Relaxed surfaces of LaAl7V6O18 (R-3)

Miller indices refer to the conventional cell with roughly a = 12.4 Å, c = 6.9 Å. A slab's termination, or an adsorbate's site, needn't be the most stable one. Unless it was free, the lattice is the bulk crystal's, which may come from another functional.

A (5-3-22) slab (42 Al, 6 La, 108 O and 36 V atoms), relaxed in r2SCAN with the first 64 atoms held:
192
Lattice="11.6399 0 0 -5.3854 13.1807 0 0 0 26.2736" pbc="T T F"
O 6.569 8.801 11.838
O 10.705 1.645 12.032
Al 0.766 2.655 11.995
O 5.245 3.085 12.036
O 8.36 5.078 11.997
Al 5.689 10.497 12.025
O 4.658 12.187 12.043
Al 8.947 0.683 12.132
O 1.856 1.056 12.085
O 2.496 3.481 12.09
O -0.181 4.441 12.104
V 4.092 4.847 12.141
O 3.042 6.621 12.127
La 0.435 7.274 12.132
V 4.934 7.558 12.083
O -2.172 7.926 12.137
V -3.223 9.7 12.124
V 2.902 11.107 12.054
Al -2.772 12.54 12.097
O 4.399 0.311 12.18
Al 3.641 2.007 12.167
O 7.85 2.361 12.221
V 9.607 3.44 12.211
Al 6.82 4.05 12.239
V 7.575 6.99 12.181
O 1.05 10.107 12.161
O -1.627 11.066 12.175
O -4.376 11.462 12.228
O 1.804 12.902 12.233
O 4.149 9.47 12.268
Al 0.103 11.893 12.27
O 5.94 5.746 12.427
O 0.749 2.894 13.847
Al -0.131 4.59 14.034
O -0.501 8.919 14.041
Al 1.201 9.928 14.004
O 5.679 10.359 14.045
O -2.845 12.351 14.006
O 8.861 0.714 14.136
La 6.254 1.367 14.141
V 10.754 1.65 14.092
O 3.648 2.019 14.146
V 2.597 3.793 14.133
V 8.722 5.2 14.063
O -1.161 6.28 14.052
Al 3.048 6.633 14.106
Al -2.258 7.957 14.141
O 2.29 8.329 14.094
O 2.931 10.755 14.099
O 0.254 11.714 14.113
V 4.526 12.121 14.15
V 1.755 1.083 14.19
O 6.87 4.199 14.17
O 4.193 5.159 14.184
O 1.444 5.555 14.237
O 7.624 6.995 14.242
O 4.833 7.585 14.189
Al 4.075 9.281 14.176
O -3.355 9.634 14.23
V -1.599 10.713 14.22
Al -4.385 11.323 14.248
O 9.969 3.563 14.277
Al 5.923 5.986 14.278
O -5.265 13.019 14.436
O 0.459 7.342 7.644
O 4.754 0.668 7.836
O 7.986 2.05 7.919
O 2.001 3.527 7.855
V -1.348 6.181 7.931
V 1.436 5.464 8.003
O 3.819 9.739 7.993
V -3.34 9.802 8.013
O -1.936 11.221 7.994
O 2.101 12.826 8.049
Al 6.236 1.574 8.051
O 10.6 1.654 8.144
V 9.43 3.458 8.114
V 2.336 8.241 8.06
O -4.573 11.495 8.112
O 1.632 0.985 8.2
V 3.427 2.145 8.156
O 5.34 3.244 8.201
O -1.983 8.154 8.173
Al -0.325 8.809 8.235
O 6.408 8.894 8.198
O 4.481 12.105 8.239
Al 9.107 0.58 8.287
Al 0.558 2.502 8.327
O -0.328 4.338 8.311
O 8.367 5.247 8.253
O 3.282 6.454 8.307
O 1.08 9.962 8.267
Al 5.525 10.542 8.302
Al 2.747 11.172 8.252
Al -3.111 12.509 8.346
La 5.721 5.834 8.471
V 4.519 0.292 9.931
O 6.209 1.537 9.895
V 2.466 3.777 9.968
Al 6.612 8.607 9.969
O 2.579 10.949 10.041
V 8.022 2.444 10.103
Al 5.276 3.196 10.067
O 4.225 4.872 10.11
Al 8.461 5.272 10.076
O 1.351 5.586 10.106
O -1.398 6.224 10.066
O 7.695 6.992 10.099
O 4.959 7.543 10.052
Al -2.199 7.903 10.107
O -0.532 8.95 10.085
O -3.293 9.393 10.054
V -1.724 10.789 10.053
O 9.023 0.651 10.207
O 3.734 2.177 10.23
O 0.611 2.832 10.167
O 9.619 3.794 10.152
Al -0.315 4.614 10.193
Al 3.037 6.547 10.151
O 2.062 8.23 10.165
V 3.833 9.306 10.158
Al 1.028 9.956 10.239
O 5.619 10.413 10.162
O -2.83 12.531 10.186
V 1.764 12.883 10.157
La 6.12 13.133 10.242
O 6.838 4.188 10.296
O 0.136 11.646 10.393
O 1.167 10.175 15.881
O -0.149 4.452 15.977
O 2.956 6.463 16.044
La 6.824 8.687 16.032
Al 0.276 11.864 16.034
O 4.628 0.41 16.109
Al 3.652 2.094 16.122
Al 7.004 4.026 16.08
O 8.71 4.846 16.122
O 6.078 5.808 16.107
O -2.334 7.989 16.066
V -0.46 8.938 16.117
O 4.133 9.29 16.087
O -4.315 11.408 16.111
V -2.529 12.515 16.116
Al 8.888 0.738 16.166
O 1.73 1.097 16.222
O 10.634 1.648 16.174
O 8.087 2.417 16.208
O 5.338 3.054 16.168
Al 9.867 3.368 16.197
O 2.464 3.768 16.163
Al 1.413 5.444 16.206
V -1.333 6.196 16.171
O -1.276 10.872 16.232
V 3.028 11.032 16.221
O 4.596 12.428 16.219
O 1.836 12.871 16.189
Al 0.077 0.033 16.305
V 4.223 4.863 16.305
V 2.17 8.348 16.343
O 0.48 7.103 16.379
La 0.968 2.806 17.803
Al 6.131 6.138 17.947
Al 4.415 9.312 17.928
O 3.407 2.186 17.967
O 9.962 3.393 18.021
O 7.017 4.302 17.963
Al -2.417 8.06 17.986
O -3.177 9.716 18.035
Al -1.444 10.649 18.022
Al -4.221 11.279 17.972
O 0.223 11.859 18.007
Al 1.628 13.012 18.039
O 8.672 0.487 18.101
O 1.349 5.396 18.073
V 3.262 6.495 18.117
O 7.729 6.987 18.13
O 5.057 7.655 18.074
O -5.105 12.927 18.076
V 4.353 0.399 18.214
V 8.899 5.182 18.159
Al 0.453 7.066 18.223
O -0.797 8.995 18.225
O 5.877 10.325 18.162
V 8.037 2.459 18.342
V 5.254 3.176 18.27
O 3.24 10.599 18.279
V 4.644 12.019 18.261
O -2.515 12.082 18.281
O 4.688 5.113 18.418
O -1.297 6.59 18.355
O 1.935 7.972 18.438
O 6.23 1.298 18.629

A (4-3-11) slab (28 Al, 4 La, 72 O and 24 V atoms), relaxed in r2SCAN with the first 51 atoms held:
128
Lattice="8.5324 0 0 -3.0806 13.1534 0 0 0 26.4899" pbc="T T F"
O 3.324 5.435 11.187
Al 3.985 7.172 11.159
O 2.374 1.603 11.322
Al 2.939 3.546 11.376
O -1.753 10.882 11.424
O 5.856 6.819 11.515
V 6.265 8.888 11.514
V 4.356 1.026 11.753
O 4.807 3.087 11.84
V 0.196 10.238 11.918
O 0.941 12.166 12.095
Al 6.696 2.548 12.25
O 7.088 4.516 12.239
Al -0.982 6.439 12.176
O 2.231 9.971 12.187
O 6.303 0.581 12.261
O -0.452 8.279 12.313
Al 2.761 11.811 12.324
O 0.837 6.084 12.404
V 1.582 8.013 12.581
O 0.052 2.01 12.66
V 0.503 4.071 12.747
V 4.046 9.362 12.986
O 4.455 11.431 12.985
Al 1.92 1.551 13.123
O 3.531 7.369 13.076
O 2.485 3.494 13.177
Al -2.206 11.079 13.34
O -1.546 12.815 13.313
O 6.068 9.24 13.543
La 4.859 5.097 13.623
O 3.65 0.953 13.703
O -0.349 10.532 13.933
Al 0.311 12.268 13.906
O -1.299 6.7 14.069
Al -0.734 8.643 14.123
O 6.186 2.825 14.17
V 5.672 0.831 14.26
O 2.182 11.916 14.261
V 0.683 6.123 14.499
O 1.134 8.184 14.586
V -0.396 2.181 14.664
O 0.349 4.11 14.842
O 1.638 1.915 14.933
Al 3.877 11.536 14.922
O 2.63 5.678 15.007
Al 3.022 7.645 14.996
O 3.415 9.612 14.985
O 7.487 0.222 15.059
Al 2.168 3.755 15.07
O 5.696 11.181 15.15
O 6.083 2.133 7.813
O 2.204 12.043 7.963
O -0.389 3.78 8.178
Al 5.64 0.548 8.273
Al 7.765 2.069 8.526
O -1.693 7.893 8.606
La 0.614 7.931 8.595
V 1.42 3.813 8.727
O 3.194 9.664 8.724
Al 3.761 11.447 8.722
O 7.337 0.15 8.802
O 5.522 10.93 8.804
O 1.004 1.75 8.855
O 1.792 5.889 8.87
V 5.129 8.912 9.015
V 3.821 5.139 9.082
O 5.847 4.845 9.368
O 4.511 7.025 9.379
Al 2.571 1.293 9.536
O 3.244 3.141 9.528
O -0.854 12.646 9.533
O 4.424 0.896 9.564
Al 6.269 6.521 9.634
Al -1.451 10.991 9.643
V 5.282 2.897 9.694
O 0.147 10.081 9.681
V 1.095 11.987 9.902
V -0.848 4.265 10.141
O -0.453 6.342 10.298
O 7.186 2.295 10.402
Al 2.765 9.637 10.458
O 3.148 11.518 10.499
O 2.119 7.802 10.612
Al 1.489 5.918 10.674
O 1.219 4.097 10.786
La 8.44 0.176 11.005
O 4.341 8.982 10.976
V -2.103 13.122 15.303
O 4.904 7.136 15.512
V 5.347 9.173 15.526
V 3.474 1.349 15.741
O 3.917 3.412 15.671
O -0.155 12.504 15.747
Al 6.777 6.634 15.924
O -1.222 8.558 15.878
Al 5.811 3.079 16.089
O 6.326 4.836 16.104
O 5.49 1.261 16.268
O 0.05 6.107 16.436
O 7.617 2.556 16.636
La 1.31 9.754 16.559
O 3.403 11.522 16.732
Al -0.138 4.225 16.79
O 2.634 7.883 16.759
O 1.705 3.953 16.924
Al 7.483 0.771 16.986
V 2.132 5.967 17.107
V 5.425 11.085 17.301
O -2.443 13.104 17.34
Al 3.385 3.539 17.514
V 4.441 7.313 17.548
Al -0.613 12.44 17.502
Al -1.471 8.88 17.711
O 5.267 9.181 17.673
O -1.145 10.738 17.706
O 2.983 1.753 17.762
O 6.493 7.018 17.756
O 5.184 3.158 17.922
O 3.745 5.283 17.981
V 4.791 1.233 18.132
V 5.839 5.068 18.165
O 1.063 12.43 18.237
O 0.135 8.466 18.295
O -0.689 4.737 18.434
V 0.065 6.528 18.431
Al 2.846 11.943 18.38
O 6.589 0.436 18.495

A (4-3-11) slab (28 Al, 4 La, 72 O and 24 V atoms, net moment 0.1 μB), relaxed in r2SCAN with the first 51 atoms held:
128
Lattice="8.5324 0 0 -3.0806 13.1534 0 0 0 26.4899" pbc="T T F"
O 3.324 5.435 11.187
Al 3.985 7.172 11.159
O 2.374 1.603 11.322
Al 2.939 3.546 11.376
O -1.753 10.882 11.424
O 5.856 6.819 11.515
V 6.265 8.888 11.514
V 4.356 1.026 11.753
O 4.807 3.087 11.84
V 0.196 10.238 11.918
O 0.941 12.166 12.095
Al 6.696 2.548 12.25
O 7.088 4.516 12.239
Al -0.982 6.439 12.176
O 2.231 9.971 12.187
O 6.303 0.581 12.261
O -0.452 8.279 12.313
Al 2.761 11.811 12.324
O 0.837 6.084 12.404
V 1.582 8.013 12.581
O 0.052 2.01 12.66
V 0.503 4.071 12.747
V 4.046 9.362 12.986
O 4.455 11.431 12.985
Al 1.92 1.551 13.123
O 3.531 7.369 13.076
O 2.485 3.494 13.177
Al -2.206 11.079 13.34
O -1.546 12.815 13.313
O 6.068 9.24 13.543
La 4.859 5.097 13.623
O 3.65 0.953 13.703
O -0.349 10.532 13.933
Al 0.311 12.268 13.906
O -1.299 6.7 14.069
Al -0.734 8.643 14.123
O 6.186 2.825 14.17
V 5.672 0.831 14.26
O 2.182 11.916 14.261
V 0.683 6.123 14.499
O 1.134 8.184 14.586
V -0.396 2.181 14.664
O 0.349 4.11 14.842
O 1.638 1.915 14.933
Al 3.877 11.536 14.922
O 2.63 5.678 15.007
Al 3.022 7.645 14.996
O 3.415 9.612 14.985
O 7.487 0.222 15.059
Al 2.168 3.755 15.07
O 5.696 11.181 15.15
O 6.097 2.15 7.827
O 2.222 12.053 7.963
O -0.349 3.751 8.193
Al 5.646 0.555 8.267
O -1.785 7.666 8.277
Al 7.762 2.031 8.575
La 0.387 8.026 8.661
O 3.273 9.657 8.719
Al 3.772 11.426 8.717
O 7.341 0.173 8.819
V 1.367 3.852 8.795
O 5.523 10.962 8.814
O 1.017 1.769 8.862
O 1.806 5.778 8.87
V 5.255 8.901 8.979
V 3.864 5.153 9.1
O 5.867 4.855 9.388
O 4.498 7.038 9.381
O 4.403 0.937 9.534
Al 2.551 1.235 9.546
O 3.194 3.18 9.507
O -0.858 12.597 9.541
Al 6.256 6.563 9.631
V 5.253 2.913 9.68
O 0.357 10.137 9.736
Al -1.428 10.877 9.65
V 1.126 12.039 9.916
V -0.849 4.278 10.154
O -0.457 6.348 10.28
O 7.166 2.319 10.4
Al 2.762 9.616 10.427
O 3.158 11.527 10.501
O 2.11 7.773 10.605
Al 1.503 5.951 10.673
O 1.209 4.109 10.799
La 8.439 0.081 11.024
O 4.336 8.981 10.983
V -2.104 13.121 15.302
O 4.907 7.131 15.517
V 5.354 9.172 15.525
V 3.474 1.349 15.742
O 3.916 3.413 15.667
O -0.157 12.508 15.746
Al 6.777 6.639 15.921
O -1.218 8.554 15.882
Al 5.808 3.076 16.097
O 6.336 4.834 16.109
O 5.489 1.26 16.268
O 0.058 6.107 16.438
La 1.314 9.766 16.54
O 7.618 2.554 16.637
O 3.402 11.521 16.731
Al -0.144 4.227 16.789
O 2.632 7.875 16.761
O 1.703 3.96 16.925
Al 7.484 0.769 16.992
V 2.138 5.966 17.104
V 5.425 11.08 17.298
O -2.441 13.103 17.335
Al 3.386 3.536 17.514
V 4.446 7.321 17.549
Al -0.612 12.44 17.504
Al -1.468 8.886 17.711
O 5.268 9.181 17.688
O -1.143 10.738 17.703
O 2.981 1.755 17.759
O 6.495 7.017 17.757
O 5.174 3.17 17.919
O 3.748 5.296 17.972
V 4.79 1.22 18.142
V 5.841 5.073 18.162
O 1.063 12.415 18.237
O 0.138 8.464 18.294
O -0.696 4.741 18.434
V 0.065 6.534 18.428
Al 2.848 11.939 18.382
O 6.601 0.426 18.501

A (3-2-12) slab (28 Al, 4 La, 72 O and 24 V atoms, net moment 1.9 μB), relaxed in r2SCAN with the first 48 atoms held:
128
Lattice="8.5324 0 0 3.6734 13.7564 0 0 0 26.1849" pbc="T T F"
O 5.801 3.208 11.151
V 3.277 10.106 11.181
O 7.205 0.682 11.35
O 5.311 9.822 11.431
O 3.725 12.097 11.472
O 6.495 7.007 11.622
Al 7.658 2.583 11.661
O 8.288 4.384 11.871
Al 5.593 11.606 11.903
O 0.997 2.207 11.991
V 8.443 6.473 12.035
V 7.127 8.988 11.991
O 6.048 13.407 11.958
O 9.149 8.424 12.08
Al 1.575 4.135 12.212
Al 2.691 1.525 12.332
O 7.323 10.993 12.464
V 8.029 12.943 12.509
O 3.269 3.453 12.552
O 1.892 6.009 12.585
Al 2.346 7.81 12.641
V 9.345 10.428 12.553
O 4.51 1.276 12.672
Al 5.14 3.077 12.883
O 9.977 12.409 12.922
O 4.215 7.32 13.072
O 2.628 9.594 13.113
O 5.594 4.978 13.194
O 6.998 2.452 13.393
V 4.663 9.31 13.363
La 0 0 13.585
Al 6.103 6.878 13.585
V 7.543 4.446 13.807
O 5.208 11.304 13.777
O 6.612 8.779 13.976
O 9.577 4.162 14.057
O 7.991 6.437 14.098
O 2.229 1.347 14.248
Al 7.065 10.68 14.287
Al 9.859 5.947 14.529
O 7.695 12.481 14.497
V 2.861 3.328 14.617
O 10.314 7.747 14.584
O 8.936 10.304 14.617
V 4.176 0.813 14.661
O 4.882 2.764 14.706
Al 9.515 12.232 14.838
Al 10.631 9.621 14.958
O 9.612 5.063 7.925
V 9.425 6.865 8.025
O 2.352 2.795 8.057
O 7.338 13.637 8.416
V 3.884 1.842 8.534
Al 2.683 4.531 8.603
O 10.24 8.582 8.579
O 5.843 1.859 8.718
O 3.21 6.322 8.842
La 8.622 11.681 8.785
O 4.367 3.917 8.974
Al 3.429 8.109 9.122
O 4.035 9.956 9.118
O 10.689 12.664 9.198
V 7.593 0.915 9.264
O 5.337 7.915 9.305
O 1.011 0.262 9.377
Al 6.08 3.575 9.373
O 6.58 5.305 9.43
V 4.052 12.045 9.367
Al 5.742 9.693 9.697
V 1.379 2.314 9.798
O 7.889 2.913 9.778
V 8.627 4.856 9.79
Al 6.784 7.026 9.792
O 7.528 9.296 9.82
O 8.608 7.005 9.906
O 6.085 11.657 9.922
Al 6.301 13.525 9.916
Al 9.38 8.735 10.192
O 3.179 1.466 10.437
O 2.027 4.312 10.386
O 9.865 10.516 10.57
O 8.663 12.955 10.645
V 5.241 1.225 10.713
O 2.817 8.075 10.865
La 4.214 5.63 11.042
Al 10.47 12.635 11.087
O 6.17 0.319 15.154
Al 6.634 2.155 15.233
V 5.084 4.767 15.202
O 3.054 5.353 15.235
V 3.785 7.256 15.208
O 3.938 9.359 15.327
O 11.176 11.513 15.256
O 5.762 6.737 15.498
Al 4.483 11.153 15.519
O 8.335 1.669 15.597
O 6.952 3.964 15.688
V 9.005 3.581 16.007
La 8.09 8.05 15.99
O 6.468 10.484 15.999
O 5.069 12.774 15.994
O 9.265 5.763 16.283
V 6.988 12.446 16.548
O 2.506 3.315 16.737
O 10.15 9.366 16.73
O 8.997 12.262 16.71
O 3.978 0.659 16.855
Al 5.811 0.272 17.022
Al 2.58 1.638 17.163
O 6.215 2.079 17.187
Al 2.994 5.106 17.163
O 3.693 6.827 17.333
V 3.513 8.79 17.296
V 10.701 11.391 17.339
Al 6.528 3.963 17.445
O 4.878 4.719 17.35
Al 5.531 6.628 17.375
O 4.183 10.755 17.433
V 8.22 1.562 17.634
Al 5.876 10.199 17.682
O 5.826 8.438 17.761
O 11.013 13.434 17.828
O 7.077 5.868 17.896
O 8.225 3.621 18.008
V 4.559 12.806 17.964
Al 8.894 5.349 18.07
O 1.491 0.964 18.276
O 6.43 11.743 18.305

A (02-21) slab (21 Al, 3 La, 54 O and 18 V atoms, net moment 2.2 μB), relaxed in r2SCAN with the first 36 atoms held:
96
Lattice="8.5324 0 0 -0.5928 8.5118 0 0 0 28.3099" pbc="T T F"
O 6.405 1.638 11.898
Al 0.734 5.312 11.9
O 0.452 3.469 12.002
V 3.17 6.771 12.064
O 2.464 4.901 12.624
O 5.118 6.39 12.622
V 2.268 2.849 12.792
La 7.347 7.876 12.837
V 4.486 4.392 12.882
O 1.636 0.85 13.052
O 4.29 2.339 13.05
V 3.584 0.47 13.61
O 6.302 3.772 13.672
Al 6.02 1.929 13.774
O 0.349 5.603 13.776
V -0.196 3.579 13.997
O 2.836 6.944 14.099
O 5.565 0.198 14.276
O 7.888 1.595 14.335
Al 2.206 5.166 14.454
Al 4.656 6.812 14.499
O 1.753 3.262 14.745
O 4.077 4.911 14.884
Al 1.244 1.334 14.959
O 6.35 6.268 15.034
O 0.142 7.917 15.173
Al 5.772 4.366 15.419
Al -0.311 6.013 15.464
O 3.132 1.072 15.583
O 5.455 2.469 15.642
O 7.591 4.235 15.819
V 2.091 7.6 15.921
Al 5 0.739 16.144
O 1.546 5.576 16.142
O 4.126 7.407 16.246
V 7.437 2.197 16.308
V 8.176 2.621 7.787
O 7.408 0.85 8.269
V 6.578 7.331 8.444
V 0.885 0.431 8.548
O 1.439 2.541 8.489
O 0.055 6.869 8.621
V 7.761 4.975 9.03
La 3.854 3.995 9.053
O 5.786 5.515 9.125
O 1.994 8.362 9.406
O 5.163 1.634 9.614
V 3.986 8.13 9.629
Al 1.525 6.601 9.664
O 7.63 2.996 9.765
O 3.31 6.197 9.92
Al 6.95 1.239 10.035
O 1.139 4.816 10.024
Al 0.933 2.886 10.239
O 6.004 7.858 10.374
O 0.405 0.984 10.539
O 2.67 2.344 10.83
Al 5.749 6.077 10.849
O 4.983 3.885 11.005
Al 2.088 0.486 11.145
Al 4.586 1.971 11.277
O 7.434 5.68 11.402
O 1.142 7.082 11.453
O 3.906 0.254 11.567
V 6.947 3.648 11.665
O 0.85 1.761 16.697
O 6.732 0.368 17.016
La 2.935 3.115 17.031
V 5.953 6.825 17.039
O 5.343 4.793 17.23
V -0.344 8.363 17.173
O 7.953 6.287 17.298
V 7.258 4.387 17.802
O 4.383 1.173 17.855
O 1.453 7.68 17.917
Al 1.327 5.833 18.04
V 3.467 7.651 18.317
O 7.292 2.387 18.477
O 3.094 5.605 18.534
O 0.643 4.234 18.55
Al 6.672 0.431 18.929
Al 4.815 5.193 18.97
O 5.36 7.196 18.966
O 2.221 2.207 19.153
Al 0.482 2.388 19.219
O 0.049 0.463 19.345
Al 3.905 1.625 19.574
O 4.53 3.465 19.614
O 6.594 4.963 19.737
Al 1.012 8.072 19.657
O 0.654 6.385 20.008
O 3.22 0.027 20.11
V 6.353 2.995 20.145
Al -0.175 4.893 20.118
O 5.669 1.229 20.187
O -0.223 3.231 20.731
